Relaxed structures from a DFT study of Ni on Si's site in SiC (F-43m)

They can include metastable forms and reference structures, such as a clean host or a free molecule. Learned potentials proposed many of the starting structures, and made any amorphous part.

A periodic cell (C128NiSi127, charge +1, net moment 1 μB), relaxed in r2SCAN:
256
Lattice="-8.7133 8.7133 8.7133 8.7133 -8.7133 8.7133 8.7133 8.7133 -8.7133" pbc="T T T"
Ni 8.712 8.713 -8.71
Si 6.544 8.734 -6.545
C 5.457 7.622 -5.458
C 9.799 7.618 -5.449
Si 4.359 4.359 -4.359
Si 6.541 6.534 -4.359
Si 10.893 6.529 -4.354
Si 4.361 8.719 -4.361
C 3.267 3.272 -3.268
C 7.623 3.265 -3.266
C 11.984 3.265 -3.264
C 5.448 5.448 -3.271
C 9.803 5.443 -3.267
C 3.274 7.626 -3.274
C 7.626 7.624 -3.271
C 5.448 9.803 -3.27
C 3.267 11.979 -3.267
Si 4.359 2.184 -2.18
Si 8.714 2.177 -2.176
Si 13.072 2.179 -2.172
Si 2.185 4.375 -2.186
Si 6.537 4.358 -2.179
Si 10.892 4.355 -2.176
Si 4.362 6.54 -2.181
Si 8.714 6.534 -2.178
Si 2.181 8.715 -2.181
Si 6.537 8.714 -2.179
Si 4.357 10.89 -2.178
Si 2.176 13.062 -2.177
C 3.264 1.095 -1.086
C 7.622 1.089 -1.088
C 11.984 1.089 -1.087
C 1.094 3.293 -1.094
C 5.445 3.27 -1.09
C 9.803 3.267 -1.088
C 7.624 5.446 -1.09
C 3.272 5.454 -1.091
C 1.091 7.626 -1.091
C 5.449 7.626 -1.09
C 9.801 7.624 -1.09
C 3.27 9.8 -1.09
C 1.089 11.973 -1.09
C 5.446 11.979 -1.089
C 3.267 14.151 -1.088
C 1.094 16.28 -1.095
Si 4.355 0 0
Si 8.713 0 0
Si 13.07 0 0
Si 2.182 2.206 -0.023
Si 6.534 2.179 -0.001
Si 10.891 2.179 0.001
Si -0.001 4.375 0
Si 4.361 4.365 -0.005
Si 8.713 4.357 0
Si 2.181 6.541 0
Si 6.537 6.537 -0.001
Si -0.001 8.713 0
Si 4.36 8.713 0
Si 2.181 10.885 0.001
Si -0.001 13.052 0
Si 4.36 13.062 0.006
Si 2.181 15.222 0.025
C 7.622 -1.089 1.088
C 11.984 -1.089 1.087
C 1.096 1.149 1.094
C 5.441 1.089 1.087
C 9.803 1.089 1.088
C 14.162 1.095 1.087
C -1.095 3.292 1.094
C 3.269 3.277 1.089
C 7.623 3.267 1.089
C 11.98 3.27 1.091
C 5.447 5.448 1.09
C 9.801 5.446 1.09
C 1.089 5.454 1.09
C -1.092 7.626 1.092
C 3.27 7.626 1.091
C 7.625 7.624 1.091
C 1.091 9.8 1.092
C 5.449 9.801 1.091
C -1.091 11.973 1.09
C 3.271 11.972 1.092
C 1.093 14.134 1.095
Si 8.714 -2.177 2.176
Si 2.168 -0.022 2.169
Si 6.533 -0.001 2.176
Si 10.892 0.001 2.176
Si -0.024 2.205 2.182
Si 4.354 2.179 2.172
Si 8.711 2.177 2.176
Si 13.067 2.184 2.181
Si -2.187 4.374 2.186
Si 2.177 4.365 2.177
Si 6.533 4.355 2.176
Si 10.889 4.358 2.18
Si -0.002 6.541 2.182
Si 4.357 6.536 2.178
Si 8.712 6.534 2.179
Si -2.182 8.715 2.182
Si 2.181 8.712 2.182
Si 6.537 8.712 2.18
Si 0 10.885 2.182
Si 4.362 10.886 2.182
Si -2.178 13.061 2.177
Si 2.185 13.052 2.186
Si 0.022 15.221 2.183
C 7.623 -3.266 3.267
C 11.984 -3.266 3.265
C 5.443 -1.09 3.265
C 9.803 -1.088 3.264
C -1.087 1.095 3.264
C 3.255 1.091 3.256
C 7.622 1.087 3.264
C 11.983 1.09 3.265
C -3.269 3.272 3.268
C 1.088 3.276 3.269
C 5.442 3.265 3.265
C 9.802 3.265 3.267
C 3.267 5.448 3.268
C 7.622 5.443 3.268
C 11.977 5.448 3.272
C -1.093 5.454 3.273
C -3.275 7.626 3.275
C 1.09 7.626 3.271
C 5.448 7.623 3.27
C 9.799 7.624 3.272
C -1.091 9.8 3.271
C 3.274 9.8 3.275
C -3.269 11.978 3.268
C 1.091 11.972 3.273
C -1.089 14.15 3.269
C 3.267 14.154 3.268
Si 4.359 -4.36 4.36
Si 8.719 -4.349 4.352
Si 6.535 -2.177 4.356
Si 10.894 -2.173 4.351
Si -0.001 0 4.356
Si 4.351 -0.006 4.352
Si 8.713 0 4.353
Si -2.181 2.184 4.36
Si 2.171 2.179 4.355
Si 6.531 2.173 4.351
Si 10.891 2.177 4.356
Si 8.707 4.348 4.353
Si -4.36 4.359 4.36
Si -0.007 4.365 4.361
Si 4.353 4.354 4.354
Si -2.183 6.54 4.363
Si 2.177 6.536 4.358
Si 6.532 6.529 4.354
Si 10.884 6.534 4.36
Si -4.363 8.719 4.362
Si -0.001 8.713 4.361
Si 4.361 8.707 4.362
Si -2.179 10.89 4.358
Si 2.181 10.886 4.363
Si 0.005 13.061 4.362
C 7.624 -5.437 5.445
C 5.445 -3.266 5.446
C 9.804 -3.259 5.441
C 3.264 -1.09 5.444
C 7.622 -1.087 5.443
C 1.086 1.089 5.442
C 5.438 1.087 5.439
C 9.803 1.087 5.443
C -1.091 3.27 5.446
C 3.264 3.265 5.442
C 7.621 3.259 5.442
C -3.272 5.448 5.449
C 1.088 5.448 5.447
C 5.444 5.441 5.446
C 9.801 5.437 5.445
C -1.091 7.626 5.45
C 3.269 7.623 5.449
C 7.626 7.618 5.449
C -3.271 9.803 5.449
C 1.09 9.8 5.45
C -5.459 7.622 5.459
C 5.458 9.804 5.459
Si 8.736 -6.508 6.531
Si 6.536 -4.349 6.537
Si 4.355 -2.177 6.535
Si 8.713 -2.172 6.532
Si 2.175 -0.001 6.534
Si 6.531 -0.002 6.532
Si -0.002 2.179 6.535
Si 4.35 2.173 6.532
Si 8.712 2.172 6.532
Si 6.527 4.338 6.528
Si -2.18 4.358 6.538
Si 2.175 4.355 6.534
Si -4.36 6.534 6.542
Si -0.002 6.536 6.538
Si 4.353 6.529 6.533
Si 8.688 6.508 6.532
Si -6.546 8.736 6.545
Si -2.18 8.714 6.538
Si 2.179 8.712 6.538
Si 6.544 8.691 6.545
C 7.619 -7.567 7.618
C 5.444 -5.437 7.625
C 3.266 -3.266 7.624
C 7.623 -3.26 7.624
C 5.442 -1.087 7.623
C -1.089 1.089 7.623
C 3.263 1.087 7.623
C 7.621 1.087 7.622
C 1.087 3.267 7.624
C 5.44 3.259 7.622
C -1.091 5.446 7.625
C 3.267 5.443 7.623
C 7.618 5.42 7.62
C -3.272 7.624 7.627
C 1.09 7.624 7.626
C 5.448 7.618 7.627
Si 6.531 -6.509 8.737
Si 4.352 -4.349 8.72
Si 2.175 -2.177 8.715
Si 6.531 -2.172 8.714
Si -0.001 0 8.714
Si 4.352 0 8.714
Si -2.177 2.177 8.715
Si 2.175 2.176 8.712
Si 6.531 2.172 8.713
Si 4.351 4.348 8.708
Si -0.001 4.356 8.714
Si -2.179 6.534 8.715
Si 2.178 6.534 8.713
Si 6.53 6.507 8.691
C 5.44 -3.259 9.806
C 3.263 -1.088 9.804
C 1.087 1.089 9.804
C 5.442 1.087 9.804
C -1.089 3.267 9.804
C 3.265 3.265 9.803
C -3.268 5.443 9.804
C 1.089 5.446 9.802
C 5.443 5.436 9.802
C -5.45 7.618 9.8
C 7.616 7.564 9.808
Si 4.35 -2.173 10.896
Si 2.175 0.001 10.893
Si 0 2.179 10.892
Si 4.355 2.177 10.892
Si -2.177 4.355 10.893
Si 2.179 4.358 10.89
Si -4.355 6.529 10.894
Si 4.358 6.534 10.886
C -1.088 1.089 11.985
C 3.264 1.09 11.984
C -3.265 3.265 11.985
C 1.089 3.27 11.981
Si -0.001 0 13.072
Si -2.173 2.179 13.073
Si 2.18 2.184 13.067
C 1.086 1.095 14.163

A periodic cell (C128NiSi127, net moment 2 μB), relaxed in r2SCAN:
256
Lattice="-8.7133 8.7133 8.7133 8.7133 -8.7133 8.7133 8.7133 8.7133 -8.7133" pbc="T T T"
Si 4.357 4.357 -4.358
Si 6.536 6.537 -4.364
C 3.269 3.27 -3.265
C 7.625 3.269 -3.27
C 11.979 3.269 -3.267
C 5.448 5.448 -3.271
C 9.802 5.448 -3.273
C 3.268 7.625 -3.27
C 7.625 7.626 -3.276
C 5.448 9.802 -3.273
C 3.268 11.979 -3.267
Si 4.364 2.183 -2.179
Si 8.713 2.18 -2.179
Si 13.067 2.182 -2.174
Si 2.182 4.364 -2.179
Si 6.538 4.36 -2.181
Si 10.889 4.36 -2.18
Si 4.36 6.538 -2.181
Si 8.713 6.538 -2.183
Si 2.179 8.714 -2.179
Si 6.537 8.714 -2.183
Si 4.359 10.89 -2.18
Si 2.181 13.067 -2.174
C 3.28 1.096 -1.088
C 7.625 1.09 -1.089
C 11.977 1.091 -1.088
C 1.096 3.281 -1.088
C 5.451 3.273 -1.091
C 9.801 3.271 -1.09
C 7.626 5.45 -1.091
C 3.272 5.452 -1.091
C 1.09 7.625 -1.089
C 5.449 7.626 -1.091
C 3.27 9.801 -1.09
C 1.09 11.977 -1.088
Ni -0.001 0 0
Si 4.362 0 0
Si 8.713 0 0
Si 13.064 0 0
Si 2.196 2.197 -0.01
Si 6.537 2.181 0
Si 10.889 2.181 0.001
Si -0.001 4.363 0
Si 4.366 4.367 -0.002
Si 8.713 4.36 0
Si 2.181 6.537 0
Si 6.539 6.539 0
Si -0.001 8.713 0
Si 4.36 8.713 0
Si 2.181 10.889 0.001
Si -0.001 13.064 0
C 7.625 -1.09 1.089
C 11.977 -1.091 1.089
C 1.142 1.143 1.092
C 5.449 1.091 1.089
C 9.801 1.09 1.089
C 14.145 1.096 1.088
C 3.283 3.283 1.087
C 7.625 3.271 1.09
C 11.974 3.273 1.091
C 1.09 5.449 1.089
C 9.8 5.45 1.092
C 5.452 5.453 1.09
C -1.091 7.625 1.089
C 3.27 7.625 1.09
C 7.626 7.626 1.092
C 1.09 9.802 1.089
C 5.449 9.8 1.092
C 3.272 11.975 1.091
C 1.096 14.146 1.088
Si 8.713 -2.18 2.179
Si 2.182 -0.008 2.158
Si 6.536 0 2.178
Si 10.889 0 2.178
Si 15.244 0.008 2.158
Si -0.008 2.182 2.158
Si 4.359 2.182 2.175
Si 8.712 2.18 2.179
Si 13.062 2.183 2.18
Si 2.181 4.36 2.175
Si 6.536 4.36 2.18
Si 10.888 4.36 2.182
Si -0.001 6.537 2.178
Si 4.359 6.537 2.18
Si 8.712 6.538 2.184
Si -2.18 8.714 2.179
Si 2.179 8.713 2.179
Si 6.537 8.713 2.184
Si 0 10.89 2.178
Si 4.36 10.888 2.182
Si 2.182 13.063 2.18
Si 0.007 15.244 2.158
C 7.625 -3.269 3.27
C 11.979 -3.269 3.268
C 1.088 -1.089 3.252
C 5.448 -1.091 3.268
C 9.801 -1.089 3.267
C 14.156 -1.09 3.262
C -1.09 1.089 3.252
C 3.269 1.09 3.262
C 7.624 1.089 3.267
C 11.977 1.091 3.268
C 1.089 3.27 3.262
C 5.447 3.269 3.268
C 9.801 3.269 3.27
C -1.091 5.449 3.268
C 3.268 5.448 3.268
C 7.624 5.448 3.273
C -3.27 7.625 3.27
C 1.088 7.625 3.267
C 5.448 7.624 3.273
C -1.09 9.802 3.267
C 3.268 9.801 3.27
C -3.269 11.979 3.268
C 1.09 11.978 3.268
C -1.09 14.157 3.262
Si 2.177 -2.177 4.349
Si -0.001 0 4.343
Si -2.178 2.177 4.349
Si 2.176 2.177 4.349
Si 4.357 -4.357 4.358
Si 8.715 -4.357 4.361
Si 6.536 -2.179 4.358
Si 10.891 -2.177 4.356
Si 4.356 -0.002 4.353
Si 8.713 0 4.357
Si 13.069 0.002 4.353
Si 6.534 2.177 4.356
Si 10.89 2.179 4.358
Si -4.358 4.357 4.358
Si -0.003 4.357 4.353
Si 4.355 4.356 4.356
Si 8.711 4.357 4.361
Si -2.179 6.536 4.358
Si 2.177 6.535 4.356
Si 6.535 6.536 4.365
Si -4.357 8.715 4.361
Si -0.001 8.713 4.357
Si 4.356 8.711 4.361
Si -2.178 10.892 4.356
Si 2.178 10.89 4.358
Si 0.002 13.07 4.353
C 5.444 -3.266 5.446
C 9.803 -3.264 5.446
C 3.265 -1.089 5.441
C 7.624 -1.089 5.446
C 1.087 1.087 5.438
C 5.444 1.088 5.444
C 9.802 1.089 5.446
C -1.09 3.265 5.441
C 3.265 3.265 5.442
C 7.622 3.264 5.446
C -3.266 5.445 5.446
C 1.087 5.444 5.444
C 5.443 5.444 5.448
C -1.089 7.624 5.446
C 3.264 7.623 5.446
C -3.265 9.804 5.446
C 1.088 9.802 5.446
C 7.623 -5.444 5.452
C 9.803 5.444 5.452
C -5.444 7.624 5.452
C 7.624 7.624 5.462
C 5.443 9.803 5.452
Si 6.531 -4.354 6.539
Si 4.353 -2.176 6.533
Si 8.713 -2.177 6.536
Si 2.175 0 6.53
Si 6.533 -0.001 6.535
Si -0.001 2.176 6.53
Si 4.352 2.175 6.532
Si 8.713 2.177 6.536
Si 6.53 4.349 6.534
Si -2.177 4.353 6.533
Si 2.174 4.353 6.532
Si -4.354 6.532 6.539
Si -0.001 6.534 6.535
Si 4.349 6.531 6.534
Si -2.177 8.714 6.536
Si 2.176 8.713 6.536
Si 8.72 -6.531 6.555
Si 8.705 6.531 6.555
Si -6.532 8.721 6.555
Si 6.531 8.706 6.555
C 7.57 -7.57 7.622
C 5.429 -5.43 7.627
C 3.26 -3.261 7.624
C 7.622 -3.264 7.625
C 1.087 -1.087 7.622
C 5.442 -1.088 7.624
C -1.088 1.087 7.622
C 3.263 1.087 7.622
C 7.622 1.088 7.624
C -3.261 3.261 7.624
C 1.086 3.264 7.622
C 5.44 3.262 7.623
C -5.431 5.43 7.627
C -1.089 5.443 7.624
C 3.261 5.441 7.623
C 7.616 5.432 7.625
C -7.571 7.57 7.622
C -3.265 7.623 7.625
C 1.088 7.623 7.624
C 5.432 7.617 7.625
Si 6.516 -6.517 8.724
Si 4.346 -4.347 8.716
Si 2.173 -2.174 8.714
Si 6.532 -2.176 8.714
Si -0.001 0 8.714
Si 4.352 0 8.714
Si -2.175 2.174 8.714
Si 2.173 2.174 8.713
Si 6.532 2.176 8.713
Si -4.347 4.347 8.716
Si 4.346 4.347 8.711
Si -0.001 4.353 8.714
Si -6.517 6.517 8.724
Si -2.177 6.532 8.714
Si 2.175 6.532 8.713
Si 6.516 6.517 8.703
C 7.616 -5.432 9.802
C 5.44 -3.262 9.804
C 3.263 -1.087 9.805
C 1.087 1.087 9.805
C 5.442 1.088 9.804
C -1.088 3.264 9.805
C 3.26 3.261 9.803
C 7.622 3.264 9.802
C -3.262 5.441 9.804
C 1.087 5.443 9.804
C 5.429 5.43 9.8
C -5.433 7.617 9.802
C 7.57 7.57 9.806
Si 6.53 -4.349 10.893
Si 4.352 -2.175 10.895
Si 2.175 0 10.897
Si 0 2.176 10.897
Si 4.353 2.176 10.894
Si -2.176 4.353 10.895
Si 2.176 4.353 10.894
Si 6.531 4.354 10.888
Si -4.35 6.531 10.893
Si 4.353 6.532 10.888
C 5.443 -5.444 11.979
C 3.265 -3.265 11.985
C 1.087 -1.087 11.99
C -1.088 1.087 11.99
C 3.265 1.089 11.986
C -3.266 3.265 11.985
C 1.088 3.265 11.986
C -5.444 5.444 11.979
Si 2.176 -2.177 13.078
Si -0.001 0 13.084
Si -2.177 2.177 13.078
Si 2.177 2.177 13.078
C 1.088 1.089 14.175

A periodic cell (C128NiSi127, charge -1, net moment 3 μB), relaxed in r2SCAN:
256
Lattice="-8.7133 8.7133 8.7133 8.7133 -8.7133 8.7133 8.7133 8.7133 -8.7133" pbc="T T T"
C 7.571 7.572 -7.571
Si 8.706 6.541 -6.54
Si 6.539 8.707 -6.54
C 7.624 5.436 -5.435
C 5.435 7.625 -5.435
Si 4.354 4.355 -4.355
Si 8.711 4.354 -4.354
Si 6.533 6.534 -4.359
Si 4.353 8.712 -4.354
C 3.266 3.267 -3.267
C 7.624 3.264 -3.264
C 11.978 3.268 -3.268
C 5.444 5.445 -3.265
C 9.802 5.445 -3.266
C 3.263 7.625 -3.264
C 7.623 7.624 -3.268
C 5.444 9.803 -3.266
C 3.267 11.979 -3.268
Si 4.352 2.176 -2.175
Si 8.712 2.177 -2.176
Si 13.071 2.179 -2.179
Si 2.175 4.353 -2.175
Si 6.533 4.356 -2.178
Si 10.89 4.358 -2.178
Si 4.354 6.534 -2.178
Si 8.712 6.536 -2.18
Si 2.176 8.713 -2.176
Si 6.534 8.713 -2.18
Si 4.357 10.891 -2.178
Si 2.178 13.073 -2.179
C 3.268 1.09 -1.09
C 7.623 1.088 -1.088
C 11.98 1.089 -1.089
C 1.089 3.269 -1.09
C 5.445 3.268 -1.089
C 9.802 3.267 -1.088
C 3.267 5.447 -1.089
C 7.623 5.446 -1.089
C 1.087 7.624 -1.088
C 5.445 7.625 -1.089
C 3.266 9.803 -1.088
C 1.088 11.982 -1.089
Ni -0.001 0 0.001
Si 4.348 0 0.001
Si 8.712 0 0.001
Si 13.076 0 0.001
Si 2.172 2.173 0.007
Si 6.531 2.178 0.001
Si 10.893 2.178 0
Si -0.001 4.35 0.001
Si 4.358 4.359 0.002
Si 8.712 4.357 0.001
Si 2.177 6.533 0.001
Si 6.535 6.536 0.001
Si -0.001 8.713 0.001
Si 4.355 8.713 0.001
Si 2.177 10.894 0
Si -0.001 13.077 0.001
C 3.268 -1.09 1.091
C 7.623 -1.088 1.089
C 11.98 -1.089 1.09
C 1.14 1.141 1.142
C 5.444 1.089 1.09
C 9.802 1.088 1.089
C 14.157 1.09 1.091
C -1.091 3.269 1.091
C 3.276 3.277 1.089
C 7.623 3.267 1.089
C 11.979 3.268 1.09
C 1.088 5.445 1.09
C 5.448 5.449 1.089
C 9.801 5.446 1.09
C -1.089 7.624 1.089
C 3.266 7.624 1.089
C 7.624 7.625 1.09
C 1.087 9.803 1.089
C 5.445 9.802 1.09
C -1.09 11.982 1.09
C 3.267 11.98 1.09
C 1.089 14.158 1.091
Si 4.352 -2.176 2.176
Si 8.712 -2.177 2.177
Si 13.071 -2.179 2.18
Si 2.172 0.006 2.173
Si 6.531 0 2.178
Si 10.893 0 2.178
Si 0.005 2.173 2.173
Si 4.353 2.179 2.18
Si 8.712 2.177 2.177
Si 13.072 2.176 2.176
Si -2.177 4.353 2.176
Si 2.178 4.354 2.18
Si 6.534 4.358 2.18
Si 10.891 4.356 2.179
Si -0.001 6.533 2.178
Si 4.357 6.535 2.18
Si 8.713 6.536 2.181
Si -2.178 8.713 2.177
Si 2.176 8.713 2.177
Si 6.534 8.714 2.181
Si -0.002 10.894 2.178
Si 4.354 10.892 2.179
Si -2.18 13.073 2.18
Si 2.175 13.073 2.176
C 3.266 -3.267 3.268
C 7.624 -3.264 3.265
C 11.978 -3.269 3.269
C 1.089 -1.09 3.269
C 5.445 -1.09 3.269
C 9.802 -1.089 3.268
C -1.091 1.09 3.269
C 3.276 1.088 3.278
C 7.623 1.089 3.268
C 11.979 1.089 3.269
C -3.268 3.267 3.268
C 1.087 3.277 3.278
C 5.446 3.268 3.269
C 9.801 3.264 3.265
C -1.091 5.447 3.269
C 3.267 5.447 3.269
C 7.623 5.445 3.267
C -3.265 7.625 3.265
C 1.087 7.624 3.268
C 5.444 7.624 3.267
C -1.09 9.803 3.268
C 3.263 9.802 3.265
C -3.27 11.979 3.269
C 1.088 11.98 3.269
Si 4.354 -4.355 4.356
Si 8.711 -4.355 4.355
Si 2.175 -2.176 4.354
Si 6.533 -2.178 4.356
Si 10.89 -2.179 4.358
Si -0.001 0 4.35
Si 4.358 0.001 4.359
Si 8.712 0 4.357
Si -2.177 2.176 4.354
Si 2.178 2.179 4.355
Si 6.534 2.179 4.358
Si 10.891 2.178 4.356
Si -4.357 4.355 4.356
Si 0 4.359 4.359
Si 4.357 4.358 4.358
Si 8.713 4.355 4.355
Si -2.179 6.534 4.356
Si 2.178 6.535 4.358
Si 6.536 6.538 4.361
Si -4.356 8.712 4.355
Si -0.001 8.713 4.357
Si 4.353 8.714 4.355
Si -2.18 10.891 4.358
Si 2.177 10.892 4.356
C 7.624 -5.436 5.436
C 5.444 -3.266 5.445
C 9.802 -3.267 5.446
C 3.267 -1.09 5.447
C 7.623 -1.09 5.447
C 1.088 1.089 5.446
C 5.448 1.088 5.45
C 9.801 1.089 5.447
C -1.091 3.268 5.447
C 3.267 3.268 5.448
C 7.623 3.267 5.446
C -3.267 5.445 5.445
C 1.087 5.449 5.45
C 5.445 5.446 5.447
C 9.801 5.436 5.436
C -5.437 7.625 5.436
C -1.091 7.625 5.447
C 3.266 7.624 5.446
C 7.622 7.623 5.445
C -3.268 9.803 5.446
C 1.088 9.802 5.447
C 5.435 9.802 5.436
Si 8.706 -6.541 6.541
Si 6.533 -4.359 6.535
Si 4.354 -2.178 6.535
Si 8.712 -2.181 6.536
Si 2.177 0 6.533
Si 6.535 0 6.537
Si -0.001 2.178 6.533
Si 4.357 2.179 6.536
Si 8.713 2.181 6.536
Si -2.179 4.356 6.535
Si 2.178 4.358 6.536
Si 6.536 4.36 6.538
Si -4.361 6.534 6.535
Si -0.001 6.536 6.537
Si 4.359 6.538 6.538
Si 8.719 6.541 6.541
Si -6.542 8.707 6.541
Si -2.182 8.713 6.536
Si 2.18 8.714 6.536
Si 6.539 8.72 6.541
C 7.571 -7.572 7.573
C 5.435 -5.436 7.626
C 3.263 -3.264 7.625
C 7.623 -3.268 7.625
C 1.087 -1.088 7.624
C 5.445 -1.09 7.625
C -1.089 1.088 7.624
C 3.266 1.089 7.624
C 7.624 1.089 7.626
C -3.265 3.264 7.625
C 1.087 3.267 7.624
C 5.444 3.267 7.624
C -5.437 5.436 7.626
C -1.091 5.446 7.625
C 3.266 5.445 7.624
C 7.622 5.445 7.624
C -7.573 7.572 7.573
C -3.27 7.624 7.625
C 1.088 7.625 7.626
C 5.443 7.623 7.624
Si 6.539 -6.541 8.707
Si 4.353 -4.355 8.713
Si 2.176 -2.177 8.714
Si 6.534 -2.181 8.714
Si -0.001 0 8.714
Si 4.355 0 8.714
Si -2.178 2.177 8.714
Si 2.176 2.177 8.714
Si 6.534 2.181 8.714
Si -4.356 4.355 8.713
Si -0.001 4.357 8.714
Si 4.353 4.355 8.715
Si -6.542 6.541 8.707
Si -2.182 6.536 8.714
Si 2.18 6.536 8.714
Si 6.539 6.541 8.72
C 5.444 -3.267 9.803
C 3.266 -1.089 9.803
C 1.087 1.088 9.803
C 5.445 1.089 9.803
C -1.09 3.267 9.803
C 3.263 3.264 9.802
C -3.268 5.445 9.803
C 1.088 5.446 9.803
C 5.435 5.436 9.802
Si 4.357 -2.179 10.892
Si 2.177 0 10.895
Si -0.002 2.178 10.895
Si 4.354 2.178 10.893
Si -2.18 4.358 10.892
Si 2.177 4.356 10.893
C 3.267 -3.269 11.98
C 1.088 -1.089 11.982
C -1.09 1.089 11.982
C 3.267 1.089 11.981
C -3.27 3.268 11.98
C 1.088 3.268 11.981
Si 2.178 -2.179 13.073
Si -0.001 0 13.078
Si -2.18 2.179 13.073
Si 2.175 2.176 13.074
C 1.089 1.09 14.159
